Relaxed structures: Pm-3m HoTl(111) on P63/mmc Ru(0001)

1 cell of HoTl(111) on 4 of Ru(0001), with [01-1] along [11-20]; the film is strained by +2.3% and +2.3% in the plane and −1.3% along its normal. The learned potential PET-MAD placed the film on the substrate, for up to three pairs of terminations. DFT then relaxed up to 6 Å on each side of the interface, with the rest of the substrate held and the rest of the film rigid, and the same atoms of each slab alone.

The interface (6 Ho, 24 Ru and 6 Tl atoms), relaxed in r2SCAN+rVV10:
36
Lattice="5.3983 0 0 -2.6992 4.6751 0 0 0 38.4" pbc="T T F"
Ru 0.001 1.557 7.179
Ru 2.7 1.557 7.179
Ru -1.349 3.895 7.179
Ru 1.35 3.895 7.179
Ru 1.35 0.779 9.231
Ru 4.049 0.779 9.231
Ru 0 3.117 9.231
Ru 2.699 3.117 9.231
Ru -0.001 1.557 11.382
Ru 2.699 1.557 11.382
Ru -1.35 3.895 11.382
Ru 1.349 3.895 11.382
Ru 1.334 0.779 13.524
Ru 4.041 0.782 13.526
Ru -0.012 3.122 13.507
Ru 2.689 3.127 13.524
Ru -0.005 1.563 15.646
Ru 2.69 1.562 15.608
Ru -1.355 3.897 15.648
Ru 1.341 3.894 15.646
Ru 1.315 0.771 17.704
Ru 4.062 0.769 17.7
Ru -0.008 3.119 17.712
Ru 2.687 3.147 17.704
Tl 2.696 1.557 19.994
Ho 5.392 0 20.238
Tl 0.003 3.109 21.748
Ho 2.686 1.558 22.951
Tl 2.691 4.672 23.849
Ho -0.006 3.111 24.996
Tl 2.693 1.553 26.058
Ho 2.694 4.667 27.205
Tl -0.004 3.113 28.129
Ho 2.697 1.556 29.354
Tl 5.396 0.003 30.713
Ho -0.002 3.119 31.16

The strained slab of Pm-3m HoTl(111) alone (6 Ho and 6 Tl atoms), relaxed in r2SCAN+rVV10:
12
Lattice="5.3983 0 0 -2.6992 4.6751 0 0 0 25.6" pbc="T T F"
Tl 2.703 1.54 7.126
Ho 2.689 4.665 8.248
Tl -0.021 3.112 9.002
Ho 2.689 1.548 10.249
Tl 2.686 4.667 11.379
Ho -0.013 3.107 12.346
Tl 2.686 1.548 13.408
Ho 2.687 4.662 14.555
Tl -0.011 3.108 15.479
Ho 2.69 1.552 16.704
Tl 2.69 4.673 18.063
Ho -0.009 3.114 18.51

The interface (6 Ho, 24 Ru and 6 Tl atoms), relaxed in r2SCAN+rVV10:
36
Lattice="5.3983 0 0 -2.6992 4.6751 0 0 0 38.4" pbc="T T F"
Ru 0.001 1.557 7.214
Ru 2.7 1.557 7.214
Ru -1.349 3.895 7.214
Ru 1.35 3.895 7.214
Ru 1.35 0.779 9.266
Ru 4.049 0.779 9.266
Ru 0 3.117 9.266
Ru 2.699 3.117 9.266
Ru -0.001 1.557 11.417
Ru 2.699 1.557 11.417
Ru -1.35 3.895 11.417
Ru 1.349 3.895 11.417
Ru -0.014 3.123 13.537
Ru 1.325 0.777 13.561
Ru 4.045 0.78 13.56
Ru 2.688 3.137 13.561
Ru 2.689 1.563 15.596
Ru -0.01 1.583 15.702
Ru -1.339 3.888 15.698
Ru 1.324 3.889 15.701
Ru 1.378 0.806 17.726
Ru 3.994 0.808 17.726
Ru 2.69 3.077 17.727
Ru -0.022 3.129 17.841
Ho 5.389 0.009 19.903
Tl 2.685 1.57 20.218
Ho -0.007 3.127 21.254
Tl 5.386 0.014 22.865
Ho 2.698 1.568 23.436
Tl 0.013 3.123 24.802
Ho 0.013 0.006 25.864
Tl 2.714 1.566 26.944
Ho 0.01 3.12 27.989
Tl 0.011 0.005 29.316
Ho 2.715 1.565 30.148
Tl 0.017 3.131 31.123

The strained slab of Pm-3m HoTl(111) alone (6 Ho and 6 Tl atoms), relaxed in r2SCAN+rVV10:
12
Lattice="5.3983 0 0 -2.6992 4.6751 0 0 0 25.6" pbc="T T F"
Ho -0.014 0.024 7.125
Tl 2.687 1.581 7.553
Ho -0.016 3.142 8.905
Tl 5.378 0.029 10.123
Ho 2.687 1.584 11.091
Tl -0.001 3.14 12.188
Ho -0.001 0.023 13.25
Tl 2.7 1.583 14.33
Ho -0.004 3.137 15.375
Tl -0.003 0.023 16.701
Ho 2.701 1.582 17.534
Tl 0.004 3.148 18.509
